Relaxed surfaces of Zr4IrSi4 (C2/m)

Miller indices refer to the conventional cell with roughly a = 10.0 Å, b = 3.9 Å, c = 16.6 Å, beta = 105.5°. A slab's termination, or an adsorbate's site, needn't be the most stable one. Unless it was free, the lattice is the bulk crystal's, which may come from another functional.

A (20-1) slab (6 Ir, 24 Si and 24 Zr atoms), relaxed in r2SCAN:
54
Lattice="3.8946 0 0 1.9473 15.7982 0 0 0 28.6345" pbc="T T F"
Si 3.895 7.43 7.442
Zr 1.947 9.423 7.509
Zr 1.947 13.076 8.002
Zr 3.895 0.943 8.141
Zr 3.895 4.743 8.197
Si 3.895 14.908 8.2
Si 3.895 11.166 8.443
Si 1.947 2.836 8.497
Ir 1.947 6.855 8.757
Ir 3.895 8.968 9.463
Si 3.895 13.028 10.042
Si 1.947 0.908 10.159
Si 1.947 4.657 10.195
Zr 1.947 11.153 10.566
Si 1.947 8.387 10.688
Zr 1.947 14.839 10.703
Zr 3.895 2.77 10.818
Zr 3.895 6.342 10.983
Zr 3.895 9.296 12.514
Si 1.947 7.225 12.779
Zr 3.895 12.859 12.806
Zr 1.947 0.788 12.929
Zr 1.947 4.478 13.04
Si 1.947 10.948 13.437
Si 1.947 14.709 13.484
Si 3.895 2.619 13.61
Ir 3.895 6.644 13.977
Ir 1.947 8.79 14.658
Si 1.947 12.816 15.025
Si 3.895 0.726 15.15
Si 3.895 4.487 15.197
Zr 3.895 10.957 15.594
Zr 3.895 14.647 15.705
Zr 1.947 2.576 15.829
Si 3.895 8.21 15.855
Zr 1.947 6.139 16.12
Zr 1.947 9.093 17.651
Zr 1.947 12.665 17.816
Zr 3.895 0.596 17.931
Si 3.895 7.047 17.947
Zr 3.895 4.282 18.069
Si 3.895 10.778 18.44
Si 3.895 14.527 18.475
Si 1.947 2.407 18.593
Ir 1.947 6.467 19.171
Ir 3.895 8.58 19.878
Si 3.895 12.599 20.137
Si 1.947 4.269 20.192
Si 1.947 0.527 20.435
Zr 1.947 10.692 20.437
Zr 1.947 14.492 20.494
Zr 3.895 2.359 20.632
Zr 3.895 6.012 21.125
Si 1.947 8.005 21.192

A (001) slab (2 Ir, 8 Si and 8 Zr atoms), relaxed in r2SCAN with the first 6 atoms held:
18
Lattice="3.8946 0 0 1.9473 5.0612 0 0 0 28.9658" pbc="T T F"
Si 3.895 1.774 12.054
Si 3.895 3.854 13.222
Ir 3.895 0.007 13.738
Zr 1.947 2.098 14.157
Si 3.895 1.27 15.861
Zr 3.895 4.165 15.96
Si 1.947 0.633 7.406
Zr 1.947 3.666 7.675
Zr 3.895 1.454 9.28
Si 3.895 4.37 9.418
Zr 1.947 3.542 11.105
Ir 1.947 0.567 11.559
Zr 1.947 2.003 17.734
Si 1.947 4.821 17.79
Si 3.895 1.393 19.598
Zr 3.895 4.185 19.677
Zr 1.947 2.002 21.31
Si 1.947 5.023 21.543

A (114) slab (10 Ir, 40 Si and 40 Zr atoms), relaxed in r2SCAN:
90
Lattice="5.4229 0 0 1.3995 22.5874 0 0 0 26.5205" pbc="T T F"
Si 1.532 4.814 7.249
Si 2.687 9.987 7.568
Zr 2.63 7.306 7.73
Si 4.083 15.077 7.808
Si 5.485 20.204 7.822
Zr 5.321 0.101 8.074
Ir 5.319 3.338 8.056
Zr 3.969 12.402 8.078
Ir 5.398 6.449 8.231
Zr 5.365 17.528 8.228
Zr 5.285 9.263 8.36
Si 1.204 11.721 8.394
Zr 2.652 2.253 8.466
Si 3.598 4.903 8.496
Zr 1.275 14.45 8.633
Si 2.605 16.853 8.591
Si 4.075 22.054 8.649
Zr 2.66 19.606 8.759
Si 0.277 2.014 9.906
Si 1.269 7.453 10.042
Zr 1.261 4.733 10.2
Zr 2.599 9.849 10.362
Si 2.615 12.59 10.357
Si 4.018 17.739 10.514
Ir 3.867 0.664 10.569
Ir 4.028 3.697 10.595
Zr 3.978 14.993 10.612
Zr 5.385 20.149 10.624
Zr 3.918 6.744 10.723
Zr 5.287 11.917 10.995
Zr 2.636 22.194 11.034
Si 5.217 9.165 11.051
Zr 1.263 17.093 11.225
Si 2.227 2.323 11.288
Si 1.175 14.323 11.319
Si 2.657 19.506 11.481
Si 5.211 4.839 12.484
Si 5.684 22.025 12.568
Zr 5.282 2.136 12.756
Zr 1.19 7.253 12.789
Si 1.273 10.03 12.787
Si 2.669 15.198 13.031
Zr 2.596 12.439 13.083
Zr 3.996 17.589 13.247
Ir 2.632 1.08 13.263
Zr 2.485 4.19 13.273
Ir 3.849 20.699 13.257
Zr 3.885 9.34 13.438
Si 3.813 6.581 13.489
Si 5.208 11.749 13.734
Zr 5.291 14.527 13.732
Zr 6.622 19.644 13.764
Si 1.27 16.94 14.036
Si 2.197 22.342 13.952
Si 3.824 2.274 15.04
Si 5.306 7.457 15.201
Si 4.254 19.457 15.233
Zr 5.218 4.686 15.296
Zr 1.194 9.863 15.525
Si 1.264 12.615 15.47
Zr 5.245 22.173 15.487
Zr 2.563 15.036 15.798
Zr 1.096 1.631 15.896
Zr 2.503 6.787 15.909
Ir 2.453 18.083 15.926
Si 2.463 4.04 16.007
Ir 2.614 21.116 15.952
Si 3.866 9.189 16.164
Zr 3.882 11.931 16.158
Zr 5.221 17.047 16.32
Si 5.212 14.327 16.478
Si 6.204 19.766 16.615
Zr 3.821 2.174 17.762
Si 3.876 4.926 17.929
Zr 5.206 7.33 17.887
Si 3.806 22.313 17.871
Si 2.883 16.876 18.024
Si 5.277 10.059 18.126
Zr 3.829 19.526 18.055
Zr 1.196 12.517 18.161
Zr 1.116 4.251 18.292
Ir 1.083 15.33 18.29
Zr 2.512 9.377 18.443
Zr 6.583 21.678 18.447
Ir 1.162 18.441 18.465
Si 0.996 1.576 18.698
Si 2.398 6.703 18.712
Zr 3.852 14.474 18.79
Si 3.794 11.793 18.952
Si 4.949 16.966 19.271

A (10-1) slab (6 Ir, 24 Si and 24 Zr atoms), relaxed in r2SCAN:
54
Lattice="3.8946 0 0 0 16.7611 0 0 0 28.9885" pbc="T T F"
Si 0 4.481 7.678
Zr 1.947 6.411 7.8
Si 1.947 9.293 7.885
Si 0 2.187 8.482
Zr 0 11.197 8.463
Zr 1.947 0.355 8.621
Ir 0 8.36 8.911
Zr 1.947 3.805 9.692
Si 0 5.819 9.679
Si 1.947 12.591 9.861
Zr 0 14.636 9.912
Ir 1.947 10.176 10.21
Zr 1.947 7.202 10.901
Zr 0 1.326 11.144
Si 1.947 16.142 11.102
Si 0 9.257 11.219
Zr 0 11.928 11.904
Si 1.947 13.865 11.954
Si 1.947 2.884 12.336
Zr 0 4.811 12.318
Si 0 7.496 12.872
Si 1.947 0.609 13.219
Zr 1.947 9.566 13.23
Zr 0 15.397 13.17
Ir 1.947 6.614 13.874
Zr 0 2.167 14.447
Si 1.947 4.195 14.386
Zr 1.947 12.894 14.541
Si 0 10.866 14.603
Ir 0 8.448 15.115
Zr 0 5.495 15.758
Si 0 14.453 15.769
Zr 1.947 16.426 15.819
Si 1.947 7.565 16.117
Zr 1.947 10.25 16.67
Si 0 12.178 16.652
Si 0 1.197 17.035
Zr 1.947 3.134 17.084
Si 1.947 5.805 17.77
Zr 1.947 13.735 17.844
Si 0 15.681 17.886
Zr 0 7.86 18.087
Ir 0 4.885 18.778
Zr 1.947 0.425 19.077
Si 0 2.471 19.128
Si 1.947 9.243 19.309
Zr 0 11.257 19.297
Ir 1.947 6.701 20.077
Zr 0 14.706 20.368
Zr 1.947 3.865 20.526
Si 1.947 12.875 20.506
Si 0 5.768 21.104
Zr 0 8.65 21.189
Si 1.947 10.58 21.31
